Relaxed structures from a DFT study of the reaction Ge2H6(g) → GeH3* + GeH3* (dissociative adsorption) at two bonded surface atoms (bare Si and bare Si) on otherwise H-covered Si(110)

They can include metastable forms and reference structures, such as a clean host or a free molecule. Learned potentials proposed many of the starting structures, and made any amorphous part.

A slab (Ge2H28Si60), relaxed in r2SCAN+rVV10 with the first 24 atoms held:
90
Lattice="11.5311 0 0 0 10.8716 0 0 0 27.5" pbc="T T F"
H 0 0.499 6
H 3.844 0.499 6
H 7.687 0.499 6
H 1.922 3.578 6
H 5.766 3.578 6
H 9.609 3.578 6
H 0 5.934 6
H 3.844 5.934 6
H 7.687 5.934 6
H 1.922 9.014 6
H 5.766 9.014 6
H 9.609 9.014 6
Si 0 1.359 7.217
Si 3.844 1.359 7.217
Si 7.687 1.359 7.217
Si 1.922 2.718 7.217
Si 5.766 2.718 7.217
Si 9.609 2.718 7.217
Si 0 6.795 7.217
Si 3.844 6.795 7.217
Si 7.687 6.795 7.217
Si 1.922 8.154 7.217
Si 5.766 8.154 7.217
Si 9.609 8.154 7.217
Si 0 -0.001 9.13
Si 3.843 0.003 9.134
Si 1.922 4.074 9.131
Si 5.765 4.082 9.128
Si 9.611 4.079 9.129
Si 0.004 5.436 9.131
Si 3.84 5.436 9.129
Si 7.689 5.436 9.131
Si 1.923 9.515 9.129
Si 5.762 9.514 9.13
Si 9.609 9.513 9.129
Si 7.685 10.869 9.127
Si 0.005 1.356 11.05
Si 7.687 1.357 11.046
Si 1.928 2.716 11.049
Si 5.756 2.706 11.038
Si 9.612 2.712 11.042
Si 3.838 6.802 11.042
Si 7.683 6.798 11.047
Si 9.612 8.148 11.044
Si 3.839 1.341 11.07
Si 0.007 6.796 11.052
Si 1.923 8.169 11.056
Si 5.76 8.157 11.051
Si 5.75 4.108 12.948
Si 7.692 10.841 12.947
Si 0.009 0.003 12.974
Si 3.862 0.052 13.042
Si 1.919 4.053 12.981
Si 9.612 4.077 12.956
Si 0.008 5.429 12.966
Si 3.816 5.443 12.959
Si 7.694 5.434 12.966
Si 1.947 9.535 12.977
Si 5.748 9.515 12.972
Si 9.627 9.506 12.962
Si 5.599 2.444 14.593
Si 7.674 1.363 14.842
Si 0.016 1.383 14.877
Si 2.002 2.651 14.863
Si 9.605 2.709 14.861
Si 0.006 6.799 14.874
Si 3.836 6.81 14.871
Si 7.69 6.806 14.869
Si 5.765 8.144 14.884
Si 9.616 8.142 14.874
Si 1.918 8.157 14.881
Si 3.787 1.119 15.167
H 5.657 3.641 15.937
H 7.612 0.514 16.073
H 11.517 0.502 16.087
H 1.95 3.55 16.065
H 9.586 3.586 16.074
H 0.006 5.931 16.092
H 3.825 5.923 16.078
H 7.703 5.926 16.082
H 1.91 9.006 16.11
H 5.777 9.001 16.108
H 9.607 9.016 16.088
H 7.52 3.515 17.544
Ge 6.005 3.672 17.51
H 5.611 5.101 17.871
H 5.345 0.591 18.35
H 3.305 2.067 18.384
Ge 4.789 1.962 18.679
H 5.045 2.286 20.153

A slab (Ge2H28Si60), relaxed in r2SCAN+rVV10 with the first 24 atoms held:
90
Lattice="11.5311 0 0 0 10.8716 0 0 0 27.5" pbc="T T F"
H 0 0.499 6
H 3.844 0.499 6
H 7.687 0.499 6
H 1.922 3.578 6
H 5.766 3.578 6
H 9.609 3.578 6
H 0 5.934 6
H 3.844 5.934 6
H 7.687 5.934 6
H 1.922 9.014 6
H 5.766 9.014 6
H 9.609 9.014 6
Si 0 1.359 7.217
Si 3.844 1.359 7.217
Si 7.687 1.359 7.217
Si 1.922 2.718 7.217
Si 5.766 2.718 7.217
Si 9.609 2.718 7.217
Si 0 6.795 7.217
Si 3.844 6.795 7.217
Si 7.687 6.795 7.217
Si 1.922 8.154 7.217
Si 5.766 8.154 7.217
Si 9.609 8.154 7.217
Si 0 -0.001 9.129
Si 3.843 0.003 9.135
Si 1.923 4.072 9.132
Si 5.765 4.081 9.128
Si 9.612 4.078 9.131
Si 0.005 5.437 9.133
Si 3.84 5.435 9.127
Si 7.689 5.434 9.128
Si 1.923 9.516 9.129
Si 5.762 9.515 9.13
Si 9.61 9.514 9.129
Si 7.686 10.868 9.126
Si 7.687 1.355 11.045
Si 1.928 2.712 11.05
Si 5.756 2.703 11.039
Si 9.613 2.709 11.044
Si 3.837 6.805 11.035
Si 7.683 6.801 11.039
Si 9.613 8.15 11.045
Si 3.841 1.338 11.076
Si 0.006 1.354 11.05
Si 0.008 6.798 11.054
Si 1.924 8.174 11.06
Si 5.76 8.158 11.052
Si 5.748 4.109 12.946
Si 3.814 5.441 12.944
Si 7.695 5.431 12.949
Si 7.691 10.841 12.947
Si 0.01 0.006 12.979
Si 1.917 4.05 12.981
Si 9.611 4.074 12.957
Si 0.007 5.427 12.966
Si 1.95 9.539 12.985
Si 5.75 9.51 12.98
Si 9.628 9.507 12.964
Si 3.869 0.057 13.057
Si 5.598 2.455 14.601
Si 7.667 1.365 14.842
Si 0.013 1.388 14.882
Si 2.001 2.655 14.87
Si 9.597 2.71 14.867
Si 0.007 6.796 14.874
Si 3.835 6.8 14.856
Si 7.698 6.793 14.853
Si 5.77 8.127 14.888
Si 9.617 8.138 14.872
Si 1.92 8.152 14.883
Si 3.792 1.129 15.191
H 5.704 3.77 15.943
H 3.816 5.889 16.044
H 7.727 5.885 16.043
H 7.606 0.507 16.065
H 11.515 0.504 16.089
H 1.941 3.56 16.065
H 9.562 3.582 16.084
H 0.006 5.929 16.093
H 1.919 8.994 16.118
H 5.78 8.975 16.118
H 9.6 9.006 16.091
Ge 5.712 3.635 17.542
H 4.465 2.809 17.83
H 6.966 2.816 17.827
H 6.89 6.631 18.246
H 4.399 6.497 18.43
Ge 5.712 5.771 18.665
H 5.839 5.413 20.144

A slab (Ge2H28Si60), relaxed in r2SCAN+rVV10 with the first 24 atoms held:
90
Lattice="11.5311 0 0 0 10.8716 0 0 0 27.5" pbc="T T F"
H 0 0.499 6
H 3.844 0.499 6
H 7.687 0.499 6
H 1.922 3.578 6
H 5.766 3.578 6
H 9.609 3.578 6
H 0 5.934 6
H 3.844 5.934 6
H 7.687 5.934 6
H 1.922 9.014 6
H 5.766 9.014 6
H 9.609 9.014 6
Si 0 1.359 7.217
Si 3.844 1.359 7.217
Si 7.687 1.359 7.217
Si 1.922 2.718 7.217
Si 5.766 2.718 7.217
Si 9.609 2.718 7.217
Si 0 6.795 7.217
Si 3.844 6.795 7.217
Si 7.687 6.795 7.217
Si 1.922 8.154 7.217
Si 5.766 8.154 7.217
Si 9.609 8.154 7.217
Si 0.002 -0.001 9.127
Si 3.846 0.003 9.138
Si 7.683 0.001 9.13
Si 1.926 4.076 9.129
Si 5.763 4.074 9.138
Si 9.607 4.077 9.128
Si 0.001 5.431 9.126
Si 3.845 5.435 9.13
Si 7.685 5.433 9.126
Si 1.924 9.516 9.127
Si 5.764 9.513 9.13
Si 9.608 9.518 9.126
Si 0.004 1.367 11.039
Si 7.678 1.359 11.049
Si 1.93 2.718 11.049
Si 9.605 2.709 11.039
Si 3.843 6.797 11.048
Si 7.688 6.796 11.04
Si 11.529 6.794 11.039
Si 1.92 8.153 11.04
Si 5.765 8.152 11.048
Si 9.61 8.155 11.039
Si 3.848 1.352 11.072
Si 5.761 2.725 11.073
Si 11.522 5.422 12.948
Si 9.617 9.527 12.948
Si 0.001 0.016 12.956
Si 1.923 4.083 12.964
Si 5.763 4.099 12.996
Si 9.607 4.061 12.956
Si 7.698 5.433 12.953
Si 3.837 5.455 12.981
Si 1.909 9.515 12.954
Si 5.771 9.494 12.98
Si 3.845 10.85 12.996
Si 7.685 10.867 12.964
Si 0.004 1.372 14.875
Si 3.849 1.355 14.903
Si 7.675 1.366 14.869
Si 1.933 2.711 14.868
Si 5.758 2.721 14.904
Si 9.603 2.705 14.876
Si 3.819 6.833 14.893
Si 7.729 6.802 14.852
Si 11.515 6.784 14.851
Si 1.879 8.146 14.853
Si 5.79 8.116 14.892
Si 9.625 8.165 14.851
H 0.011 0.49 16.083
H 7.67 0.499 16.088
H 1.937 3.577 16.087
H 9.597 3.587 16.083
H 7.823 5.933 16.06
H 11.511 5.924 16.074
H 3.75 5.951 16.096
H 1.784 9.015 16.062
H 5.862 8.998 16.095
H 9.628 9.024 16.074
Ge 3.884 0.316 17.063
Ge 5.715 3.758 17.066
H 5.91 5.266 17.075
H 3.714 9.677 17.067
H 5.219 0.636 17.735
H 4.366 3.459 17.722
H 2.766 0.925 17.909
H 6.812 3.127 17.924

A slab (Ge2H28Si60), relaxed in r2SCAN+rVV10 with the first 24 atoms held:
90
Lattice="11.5311 0 0 0 10.8716 0 0 0 27.5" pbc="T T F"
H 0 0.499 6
H 3.844 0.499 6
H 7.687 0.499 6
H 1.922 3.578 6
H 5.766 3.578 6
H 9.609 3.578 6
H 0 5.934 6
H 3.844 5.934 6
H 7.687 5.934 6
H 1.922 9.014 6
H 5.766 9.014 6
H 9.609 9.014 6
Si 0 1.359 7.217
Si 3.844 1.359 7.217
Si 7.687 1.359 7.217
Si 1.922 2.718 7.217
Si 5.766 2.718 7.217
Si 9.609 2.718 7.217
Si 0 6.795 7.217
Si 3.844 6.795 7.217
Si 7.687 6.795 7.217
Si 1.922 8.154 7.217
Si 5.766 8.154 7.217
Si 9.609 8.154 7.217
Si 0.002 -0.001 9.128
Si 3.846 0.003 9.138
Si 7.683 0.001 9.13
Si 1.926 4.076 9.13
Si 5.763 4.074 9.139
Si 9.607 4.077 9.128
Si 0.001 5.431 9.126
Si 3.845 5.436 9.131
Si 7.685 5.433 9.127
Si 1.924 9.515 9.127
Si 5.764 9.513 9.131
Si 9.608 9.518 9.126
Si 0.004 1.367 11.039
Si 1.931 2.719 11.05
Si 9.606 2.71 11.039
Si 3.844 6.797 11.049
Si 7.689 6.796 11.04
Si 11.529 6.794 11.04
Si 1.92 8.152 11.041
Si 5.766 8.153 11.049
Si 9.61 8.155 11.04
Si 3.848 1.352 11.072
Si 7.679 1.359 11.051
Si 5.761 2.726 11.074
Si 11.523 5.423 12.949
Si 9.617 9.527 12.949
Si 0.002 0.016 12.957
Si 1.924 4.083 12.965
Si 5.762 4.098 12.999
Si 9.608 4.061 12.958
Si 7.7 5.432 12.954
Si 3.838 5.457 12.982
Si 1.91 9.514 12.955
Si 5.771 9.494 12.982
Si 3.844 10.85 12.996
Si 7.685 10.868 12.966
Si 0.004 1.372 14.877
Si 3.847 1.355 14.902
Si 7.674 1.367 14.873
Si 1.931 2.712 14.869
Si 5.756 2.72 14.907
Si 9.603 2.705 14.878
Si 3.822 6.833 14.896
Si 7.733 6.8 14.852
Si 11.516 6.784 14.853
Si 1.881 8.147 14.856
Si 5.795 8.115 14.893
Si 9.626 8.165 14.851
H 0.012 0.489 16.084
H 7.668 0.5 16.092
H 1.936 3.578 16.088
H 9.599 3.587 16.085
H 3.753 5.95 16.098
H 7.828 5.933 16.061
H 11.51 5.923 16.075
H 1.786 9.017 16.064
H 5.872 8.995 16.096
H 9.627 9.024 16.075
Ge 3.865 0.307 17.061
Ge 5.693 3.759 17.067
H 5.937 5.259 17.079
H 3.76 9.663 17.054
H 4.32 3.503 17.689
H 5.167 0.678 17.771
H 2.699 0.863 17.878
H 6.748 3.094 17.952

A slab (Ge2H28Si60), relaxed in r2SCAN+rVV10 with the first 24 atoms held:
90
Lattice="11.5311 0 0 0 10.8716 0 0 0 27.5" pbc="T T F"
H 0 0.499 6
H 3.844 0.499 6
H 7.687 0.499 6
H 1.922 3.578 6
H 5.766 3.578 6
H 9.609 3.578 6
H 0 5.934 6
H 3.844 5.934 6
H 7.687 5.934 6
H 1.922 9.014 6
H 5.766 9.014 6
H 9.609 9.014 6
Si 0 1.359 7.217
Si 3.844 1.359 7.217
Si 7.687 1.359 7.217
Si 1.922 2.718 7.217
Si 5.766 2.718 7.217
Si 9.609 2.718 7.217
Si 0 6.795 7.217
Si 3.844 6.795 7.217
Si 7.687 6.795 7.217
Si 1.922 8.154 7.217
Si 5.766 8.154 7.217
Si 9.609 8.154 7.217
Si 0.002 0 9.128
Si 3.846 0.003 9.138
Si 7.683 0.001 9.129
Si 1.926 4.076 9.13
Si 5.763 4.074 9.138
Si 9.607 4.077 9.128
Si 0.001 5.431 9.126
Si 3.845 5.435 9.13
Si 7.685 5.433 9.127
Si 1.924 9.516 9.127
Si 5.764 9.513 9.13
Si 9.608 9.518 9.126
Si 0.003 1.367 11.039
Si 7.678 1.358 11.049
Si 1.93 2.718 11.05
Si 9.605 2.71 11.039
Si 3.843 6.796 11.048
Si 7.689 6.796 11.04
Si 11.529 6.793 11.039
Si 1.92 8.153 11.04
Si 5.765 8.152 11.048
Si 9.611 8.155 11.039
Si 3.848 1.352 11.073
Si 5.761 2.725 11.072
Si 11.523 5.422 12.948
Si 9.617 9.526 12.948
Si 0.001 0.016 12.957
Si 1.924 4.082 12.965
Si 5.764 4.099 12.996
Si 9.607 4.061 12.957
Si 7.699 5.434 12.954
Si 3.837 5.455 12.981
Si 1.909 9.516 12.954
Si 5.771 9.493 12.981
Si 3.845 10.85 12.997
Si 7.685 10.866 12.964
Si 0.005 1.372 14.876
Si 3.85 1.356 14.905
Si 7.676 1.365 14.868
Si 1.933 2.711 14.87
Si 5.76 2.722 14.903
Si 9.603 2.705 14.876
Si 3.817 6.833 14.892
Si 7.728 6.802 14.854
Si 11.514 6.783 14.851
Si 1.877 8.147 14.853
Si 5.788 8.116 14.893
Si 9.624 8.164 14.851
H 0.011 0.491 16.084
H 7.671 0.499 16.087
H 1.938 3.578 16.089
H 9.596 3.586 16.084
H 7.823 5.932 16.062
H 11.51 5.924 16.074
H 3.744 5.951 16.095
H 1.783 9.015 16.061
H 5.857 8.998 16.096
H 9.63 9.024 16.074
Ge 3.9 0.317 17.066
Ge 5.729 3.762 17.064
H 5.878 5.275 17.065
H 3.695 9.682 17.074
H 5.256 0.606 17.712
H 4.403 3.426 17.747
H 2.814 0.955 17.931
H 6.861 3.167 17.902
